Relaxed structures: amorphous Ge37S63

A learned potential made each cell by melting and quenching, and DFT then relaxed it at 0 K.

A cell of the glass, with its volume free (Ge37S63), relaxed in r2SCAN+rVV10:
100
Lattice="13.7878 0 0 0 13.7878 0 0 0 13.7878" pbc="T T T"
S 10.355 9.315 0.315
S 11.619 4.057 0.433
Ge 2.592 2.09 0.617
Ge 9.365 3.108 0.739
S 3.441 4.098 0.949
S 12.309 12.155 1.131
Ge 5.624 3.164 1.28
S 0.688 6.112 1.264
Ge 8.137 13.457 1.294
S 10.099 0.964 1.434
S 0.48 1.637 1.351
S 6.917 9.638 1.478
S 7.582 6.028 1.572
S 4.332 1.054 1.736
Ge 4.023 11.429 1.813
S 3.176 9.365 2.028
Ge 5.726 7.366 2.114
Ge 12.867 4.873 2.483
S 11.383 6.77 2.547
S 2.137 12.466 2.497
S 9.166 12.054 2.895
S 9.597 3.696 3.089
S 13.439 9.874 3.324
Ge 7.325 10.952 3.29
Ge 7.74 4.843 3.38
S 5.449 12.159 3.396
Ge 1.774 10.446 3.461
Ge 4.068 5.555 3.582
S 5.887 3.712 3.799
Ge 9.578 1.306 3.852
S 11.852 1.659 4.156
S 2.492 4.11 4.45
Ge 10.687 6.743 4.58
S 8.343 6.289 5.095
S 7.497 9.676 5.109
Ge 13.041 8.971 5.333
S 10.811 8.781 5.437
S 2.907 10.194 5.353
S 0.533 7.154 5.455
S 4.482 6.573 5.627
S 0.454 13.718 5.551
S 3.717 0.075 5.806
S 11.43 5.191 6.005
Ge 12.214 0.706 6.095
S 7.198 13.339 6.106
S 10.712 12.853 6.209
Ge 3.386 4.802 6.381
Ge 9.356 5.063 6.814
Ge 7.371 11.216 6.758
S 8.771 2.936 6.89
S 13.279 10.372 7.019
S 4.934 3.363 7.116
Ge 1.964 0.008 7.175
Ge 1.691 10.339 7.222
Ge 5.251 13.187 7.241
Ge 1.001 7.062 7.666
S 5.399 11.017 7.782
S 12.27 1.97 7.938
S 1.923 5.09 8.038
S 8.981 10.745 8.264
S 2.41 8.601 8.42
Ge 10.207 12.609 8.36
S 1.799 1.738 8.532
S 8.668 6.362 8.468
Ge 10.148 2.267 8.587
S 2.121 12.054 8.57
S 12.829 6.871 8.696
Ge 3.973 2.269 8.792
S 5.204 0.445 9.192
S 9.029 0.476 9.301
S 12.108 12.451 9.53
S 7.15 3.26 9.917
S 10.605 3.852 10.107
Ge 8.584 4.88 10.179
S 5.249 6.872 10.328
S 10.696 9.063 10.35
Ge 12.674 8.01 10.608
S 3.826 3.413 10.675
Ge 11.894 10.806 11.019
S 0.113 9.803 11.168
S 1.91 7.03 11.647
S 7.318 9.493 11.688
Ge 5.877 3.437 11.851
Ge 6.613 7.372 11.944
Ge 3.866 5.76 11.982
S 0.729 3.759 12.142
S 8.474 6.051 12.09
S 12.342 0.88 12.283
S 12.209 6.623 12.275
S 6.431 1.065 12.384
S 2.79 0.903 12.535
Ge 0.454 5.901 12.865
S 8.928 12.214 13.038
Ge 11.092 11.311 13.334
Ge 4.724 0.196 13.394
Ge 13.076 2.606 13.353
S 4.766 11.763 13.512
S 5.086 7.451 13.628
Ge 8.353 10.057 13.561
Ge 0.113 13.288 13.585

A cell of the glass, with its volume free (Ge37S63), relaxed in r2SCAN+rVV10:
100
Lattice="13.8226 0 0 0 13.8226 0 0 0 13.8226" pbc="T T T"
S 13.254 12.273 0.004
S 6.149 8.14 0.086
Ge 13.071 6.762 0.215
Ge 3.644 13.201 0.18
Ge 6.989 1.215 0.265
Ge 9.888 13.057 0.288
S 10.97 6.005 0.357
S 9.343 9.447 0.534
S 4.781 11.444 0.959
S 7.33 3.3 1.052
S 7.621 13.231 1.208
S 10.762 1.276 1.327
Ge 3.142 9.974 1.461
S 2.305 0.201 1.747
Ge 0.623 12.569 1.868
S 0.05 3.582 2.227
S 0.166 7.36 2.173
S 10.498 11.79 2.259
S 1.332 10.597 2.622
S 4.131 2.855 2.661
S 4.031 8.484 2.868
S 7.242 10.314 2.924
Ge 11.201 13.731 2.948
Ge 6.296 3.159 3.02
S 9.122 7.103 3.119
Ge 0.455 5.434 3.241
S 13.373 13.534 3.584
S 9.854 3.72 3.774
S 6.963 1.288 4.037
S 6.42 5.075 4.143
Ge 5.381 9.782 4.074
S 2.61 5.597 4.171
Ge 8.136 8.773 4.223
Ge 13.26 2.761 4.409
Ge 8.603 5.411 4.478
Ge 3.13 3.408 4.588
S 4.331 11.621 4.726
Ge 8.921 1.983 4.835
S 1.612 1.922 4.998
S 10.508 0.475 5.052
S 13.096 5.32 5.116
Ge 11.802 10.98 5.294
S 6.362 8.38 5.543
S 9.823 9.328 5.617
S 7.633 12.281 5.843
S 13.178 9.295 6.121
Ge 1.213 6.369 6.234
S 4.619 3.207 6.346
S 9.081 6.012 6.583
Ge 3.934 0.87 6.784
Ge 3.509 11.222 6.786
S 1.561 12.33 6.756
S 8.139 2.432 6.903
Ge 8.975 10.966 6.946
S 1.422 4.399 7.347
S 2.678 9.22 7.322
Ge 0.725 10.365 7.499
S 10.978 11.832 7.495
Ge 6.301 13.285 7.46
Ge 9.405 4.065 7.624
S 11.531 3.497 8.046
Ge 3.484 4.237 8.143
S 4.522 6.272 8.098
S 5.012 11.595 8.353
S 8.105 9.788 8.615
S 3.091 1 8.874
Ge 11.49 9.914 9.072
S 7.959 13.344 9.267
S 13.697 10.669 9.5
S 6.071 2.439 9.671
S 8.88 4.668 9.77
S 1.337 7.246 9.801
S 0.511 3.571 10.017
Ge 3.582 6.994 9.963
Ge 11.105 4.274 10.103
Ge 3.671 2.784 10.208
Ge 8.53 11.298 10.2
S 11.979 6.299 10.401
S 4.524 8.944 10.515
S 13.37 0.192 10.617
Ge 6.238 0.326 10.853
Ge 0.247 5.632 10.882
S 10.602 11.27 10.881
Ge 7.124 3.575 11.426
Ge 13.364 2.24 11.519
S 9.046 7.762 11.488
S 7.02 10.99 11.835
S 11.271 2.959 11.87
S 4.07 5.891 11.859
S 8.073 1.424 12.084
S 2.637 12.615 12.101
Ge 4.396 8.03 12.549
Ge 0.659 13.578 12.495
Ge 7.8 9.123 12.776
S 12.627 8.65 12.915
S 0.689 5.38 13.056
Ge 10.514 7.959 13.181
S 0.753 1.836 13.324
S 4.804 1.248 13.504
S 2.505 8.769 13.521

A cell of the glass, with its volume free (Ge37S63), relaxed in r2SCAN+rVV10:
100
Lattice="13.9046 0 0 0 13.9046 0 0 0 13.9046" pbc="T T T"
S 1.963 8.785 0.045
Ge 11.984 6.034 0.075
Ge 10.115 9.074 0.061
S 5.095 7.014 0.205
S 3.137 2 0.453
Ge 4.535 4.864 0.503
S 4.339 12.407 0.781
Ge 6.773 2.016 1.011
S 12.419 2.061 1.126
S 10.355 5.069 1.138
S 11.29 12.821 1.181
S 13.76 5.287 1.266
Ge 4.72 0.607 1.361
Ge 9.394 0.002 1.611
S 1.124 13.338 1.766
S 7.752 12.421 1.893
S 9.768 9.447 2.218
Ge 13.846 1.094 2.617
Ge 3.041 2.683 2.586
Ge 11.976 4.064 2.552
S 3.93 4.73 2.65
Ge 11.046 11.205 2.712
S 13.096 10.4 2.936
S 7.112 3.093 2.964
S 10.009 1.157 3.412
S 1.005 2.908 3.447
S 4.137 0.991 3.512
Ge 0.346 12.211 3.544
Ge 8.056 12.074 4.082
Ge 8.057 1.618 4.349
S 13.041 13.902 4.4
S 7.025 10.151 4.619
S 10.206 11.838 4.683
S 2.077 11.506 4.759
S 6.878 13.731 4.991
S 8.199 5.834 5.111
S 0.597 7.972 5.081
S 10.85 7.908 5.183
S 5.355 3.655 5.874
Ge 1.134 9.941 6.064
S 8.834 2.501 6.23
S 2.063 4.639 6.27
Ge 7.418 4.197 6.431
Ge 12.699 8.303 6.352
Ge 4.18 8.973 6.399
Ge 9.575 6.761 6.602
Ge 1.052 2.656 6.701
S 12.989 10.497 6.734
Ge 7.243 10.339 6.827
S 3.08 1.25 7.042
S 11.916 3.824 7.044
S 4.804 6.802 7.384
S 8.563 11.955 7.444
S 11.801 0.269 7.821
Ge 4.699 2.66 7.793
S 8.251 8.293 7.76
S 2.368 9.468 7.807
S 5.368 10.323 7.894
Ge 11.245 5.64 8.179
Ge 2.541 5.567 8.328
S 12.829 7.213 8.311
S 6.372 1.495 8.643
S 7.666 4.819 8.566
Ge 6.63 6.816 8.59
Ge 12.345 2.278 8.666
S 1.238 12.849 8.778
S 0.56 2.706 9.224
S 11.216 10.922 9.303
Ge 2.463 0.834 9.362
S 3.91 3.961 9.375
Ge 7.545 12.458 9.47
Ge 5.198 13.597 9.495
Ge 11.144 13.123 9.715
S 10.897 2.572 10.332
S 9.146 13.777 10.416
Ge 10.928 4.758 10.557
S 10.199 7.974 10.556
S 7.581 10.465 10.565
S 6.393 7.255 10.761
Ge 9.743 10.179 10.803
Ge 0.538 12.541 10.827
S 2.883 7.763 10.891
S 0.181 10.373 11.272
S 12.538 13.591 11.411
S 3.987 10.867 11.45
Ge 8.472 7.066 11.592
S 9.046 4.911 11.726
S 5.406 0.244 11.806
Ge 2.17 9.651 11.879
S 12.734 5.112 12.016
S 1.751 13.661 12.351
Ge 3.839 12.804 12.52
S 10.31 10.95 12.813
S 2.738 4.933 13.027
Ge 3.153 7.143 13.011
Ge 0.152 3.455 13.591
S 6.275 3.748 13.573
S 8.253 7.894 13.647
S 12.151 8.196 13.657
S 8.64 1.293 13.87

A cell of the glass, with its volume free (Ge37S63), relaxed in r2SCAN+rVV10:
100
Lattice="13.8503 0 0 0 13.8503 0 0 0 13.8503" pbc="T T T"
S 6.35 5.46 0.046
S 2.768 3.955 0.122
Ge 11.582 4.96 0.127
Ge 13.335 9.347 0.343
S 6.676 12.052 0.482
S 1.751 8.505 0.675
Ge 5.031 10.28 0.684
S 13.241 3.76 0.997
S 3.188 0.405 1.187
Ge 4.595 4.597 1.17
Ge 12.17 1.848 1.424
S 10.192 5.957 1.615
S 0.088 11.213 1.877
Ge 7.79 11.049 2.049
S 10.061 2.018 2.129
S 5.582 2.917 2.205
Ge 1.912 9.972 2.297
S 9.869 10.402 2.309
S 6.489 9.222 2.421
S 3.697 11.252 2.432
S 3.725 6.14 2.526
S 13.362 0.46 2.743
Ge 3.851 1.658 2.892
S 12.917 7.304 3.006
S 7.165 6.095 3.44
Ge 11.3 5.854 3.54
S 2.163 2.849 3.743
S 7.608 12.151 4.025
Ge 10.449 2.542 4.245
Ge 5.123 5.947 4.23
S 12.183 3.96 4.327
S 5.031 0.47 4.357
Ge 0.764 1.254 4.446
S 1.628 9.443 4.505
Ge 5.88 10.359 4.484
Ge 9.531 10.823 4.616
Ge 0.269 7.722 4.815
S 8.436 3.089 5.025
S 1.709 13.161 5.076
Ge 8.283 5.287 5.196
S 4.795 4.035 5.338
S 1.453 5.881 5.326
S 10.099 6.561 5.29
S 10.842 0.661 5.381
S 7.776 8.948 5.38
S 4.68 7.735 5.496
Ge 3.6 0.063 6.013
S 0.111 2.279 6.325
S 12.663 8.153 6.47
Ge 2.928 6.929 6.591
Ge 12.021 1.449 7.114
S 4.426 12.138 7.136
S 6.865 1.076 7.277
S 7.448 5.674 7.267
S 3.192 1.737 7.439
Ge 5.608 4.399 7.373
Ge 7.626 9.576 7.496
S 8.145 11.742 7.508
S 10.874 3.295 7.734
S 2.005 8.38 8.015
Ge 6.335 12.913 8.032
S 3.755 5.556 8.176
Ge 13.797 7.424 8.236
Ge 5.227 2.117 8.394
S 5.645 9.038 8.414
S 0.219 5.219 8.557
S 12.269 13.772 8.634
S 9.295 8.663 8.655
Ge 9.932 13.538 9.141
Ge 12.116 4.297 9.273
S 1.623 12.298 9.622
S 10.631 5.852 9.798
S 13.088 8.597 9.984
Ge 2.864 6.185 10.338
S 6.391 12.952 10.255
Ge 6.37 8.378 10.412
Ge 4.937 0.765 10.544
S 7.365 6.381 10.604
Ge 9.392 9.918 10.557
S 10.519 11.759 10.685
S 9.446 1.344 10.791
S 12.936 2.975 10.852
S 4.265 4.378 10.962
Ge 2.778 13.496 11.004
Ge 11.72 7.242 11.144
Ge 1.834 10.468 11.182
S 7.323 10.038 11.494
S 4.469 7.83 11.571
S 1.735 1.447 11.9
Ge 11.104 2.172 11.891
Ge 5.614 5.834 11.865
S 10.264 8.55 12.148
S 13.61 10.904 12.322
S 5.445 1.608 12.551
S 3.078 11.988 12.683
S 12.951 6.3 12.752
S 10.016 3.868 12.886
S 11.949 0.664 13.385
Ge 3.353 1.878 13.356
Ge 0.691 12.591 13.704

A cell of the glass, with its volume free (Ge37S63), relaxed in r2SCAN+rVV10:
100
Lattice="13.7577 0 0 0 13.7577 0 0 0 13.7577" pbc="T T T"
S 9.886 7.905 0.223
Ge 2.775 1.507 0.427
Ge 3.474 11.74 0.419
Ge 8.967 4.268 0.49
Ge 7.699 7.73 0.529
Ge 9.44 0.627 0.551
S 11.071 4.945 0.666
Ge 2.992 8.357 0.705
Ge 7.095 11.045 0.704
Ge 3.696 4.943 0.907
S 12.575 1.994 1.685
S 2.352 3.324 1.701
S 13.305 12.297 1.732
S 3.566 13.588 1.689
S 7.687 5.779 1.771
S 6.874 9.197 1.953
S 3.09 10.178 1.979
Ge 8.725 2.451 2.089
S 2.844 6.66 2.113
Ge 9.706 12.552 2.22
Ge 5.715 4.437 2.259
S 10.329 10.431 2.38
S 7.434 12.529 2.365
Ge 11.615 3.861 2.544
S 13.318 8.549 2.458
S 6.551 2.411 2.69
Ge 12.493 10.583 2.943
Ge 12.587 0.235 3.068
S 13.257 5.131 3.351
S 10.146 7.209 3.691
S 9.844 3.407 3.809
Ge 12.294 7.115 3.916
S 10.582 13.614 4.001
S 4.608 5.055 4.096
S 0.448 0.654 4.53
S 6.863 7.414 4.62
S 3.003 12.056 4.774
S 12.913 10.938 5.118
Ge 0.855 12.369 5.359
S 6.271 11.091 5.484
Ge 8.954 7.251 5.825
S 3.562 8.603 5.795
Ge 5.218 3.974 5.931
S 13.294 7.513 5.902
S 9.43 9.59 6.139
Ge 4.191 10.717 6.167
S 3.696 2.398 6.34
S 12.101 3.977 6.328
Ge 5.495 7.566 6.302
Ge 1.892 3.776 6.391
S 7.283 3.583 6.451
Ge 7.564 10.112 7.092
S 6.243 0.465 7.285
Ge 12.569 5.95 7.3
S 11.501 0.676 7.39
S 4.694 5.69 7.392
S 0.959 12.352 7.557
S 0.991 2.276 7.942
Ge 12.521 2.558 8.002
S 6.526 8.381 8.081
S 10.664 6.538 8.289
S 4.032 11.245 8.331
Ge 6.856 4.823 8.493
Ge 12.757 12.928 8.498
Ge 5.869 12.483 8.636
S 11.399 11.186 8.723
S 0.494 5.89 8.763
S 7.803 11.424 8.872
Ge 6.35 1.502 9.269
Ge 1.913 0.56 9.541
S 8.584 1.73 9.621
S 5.305 3.382 9.597
S 0.889 9.829 9.764
S 11.788 3.295 9.958
Ge 11.32 7.716 10.047
Ge 12.468 9.866 10.185
S 13.54 13.728 10.376
Ge 13.249 4.903 10.527
S 9.308 8.604 10.512
S 5.497 13.617 10.522
S 3.9 8.738 10.837
Ge 1.841 2.252 11.49
S 12.079 6.405 11.693
Ge 2.022 9.64 11.663
Ge 8.688 2.05 11.804
S 1.002 4.341 12.009
S 8.221 4.242 12.165
S 6.76 7.801 12.304
S 11.997 10.346 12.344
Ge 9.914 9.526 12.442
S 2.082 11.769 12.419
S 3.962 2.249 12.492
S 4.146 5.466 12.56
S 10.692 1.523 12.667
Ge 4.549 7.691 12.693
S 8.669 11.327 12.864
S 5.385 11.374 13.091
S 7.478 0.751 13.175
S 0.925 0.94 13.166
S 1.136 8.316 13.198

A cell of the glass, with its volume free (Ge37S63), relaxed in r2SCAN+rVV10:
100
Lattice="13.7345 0 0 0 13.7345 0 0 0 13.7345" pbc="T T T"
S 7.244 1.358 0.303
Ge 5.816 3.007 0.576
S 3.712 2.287 0.828
S 13.696 2.834 0.833
Ge 7.561 5.721 0.767
S 0.807 12.953 0.761
S 3.5 6.065 0.885
Ge 11.622 3.663 1.045
S 9.666 13.091 1.008
S 5.036 9.268 1.062
S 8.586 9.577 1.155
Ge 5.451 7.054 1.468
S 12.098 10.523 1.628
S 12.172 5.784 1.656
Ge 9.971 11.098 1.995
S 6.627 4.098 2.273
Ge 6.686 9.973 2.356
Ge 13.149 12.347 2.397
S 10.18 2.909 2.567
Ge 10.117 0.681 2.742
S 6.443 12.147 2.739
S 1.471 8.324 2.761
Ge 11.041 6.214 3.517
S 8.858 6.41 3.492
S 12.129 0.163 3.601
S 1.492 4.45 3.614
S 1.165 11.943 3.805
Ge 5.708 6.992 3.911
S 8.37 0.857 4.131
S 9.745 11.148 4.194
S 11.708 8.245 4.262
S 6.639 9.012 4.34
Ge 3.037 9.275 4.331
Ge 0.165 7.915 4.439
Ge 7.946 12.422 4.366
S 1.646 1.391 4.975
Ge 7.222 5.269 4.984
S 11.817 4.756 5.12
S 3.76 7.068 5.143
Ge 0.315 5.546 5.156
S 4.641 13.46 5.301
Ge 2.387 3.458 5.411
S 4.642 3.652 5.448
Ge 0.579 11.341 5.86
S 1.172 9.111 6.103
Ge 2.863 0.315 6.48
S 10.691 0.958 6.517
S 7.584 11.784 6.48
Ge 10.338 6.144 6.602
S 12.239 11.258 6.55
Ge 12.711 2.177 6.689
S 7.062 6.907 6.908
S 1.313 4.693 6.981
Ge 6.005 13.201 7.038
S 9.167 4.132 7.153
S 4.613 9.539 7.169
S 2.036 12.141 7.332
S 6.973 1.45 7.384
Ge 5.188 2.757 7.453
Ge 4.577 7.22 7.453
Ge 11.808 13.193 7.65
S 3.248 1.827 8.147
Ge 7.688 5.281 8.338
S 13.48 0.66 8.392
S 11.873 5.899 8.442
S 10.273 8.951 8.617
Ge 11.886 3.44 8.792
S 4.911 12.708 8.909
S 5.804 4.247 9.04
Ge 4.927 10.484 9.121
S 10.281 12.49 9.129
S 1.133 7.516 9.627
S 10.066 2.526 9.828
Ge 10.517 7.085 9.803
S 6.962 9.877 9.821
Ge 10.798 10.575 10.087
S 8.552 6.082 10.284
S 3.244 10.471 10.616
S 12.952 10.588 10.632
S 13.191 3.587 10.671
S 7.98 13.59 10.767
Ge 2.64 8.378 11.069
Ge 13.447 8.456 11.111
S 4.944 1.473 11.164
S 4.578 7.296 11.299
Ge 7.618 11.43 11.291
Ge 11.439 2.564 11.535
S 2.66 4.196 11.553
S 11.624 7.294 11.731
S 1.586 0.856 11.788
S 9.558 10.483 11.96
Ge 6.419 0.243 12.301
S 11.817 0.503 12.345
Ge 3.232 2.191 12.393
S 6.177 4.533 12.634
Ge 4.114 5.516 12.577
S 1.206 8.556 12.788
S 6.048 11.835 12.844
S 10.366 3.874 12.983
Ge 13.717 0.94 13.361
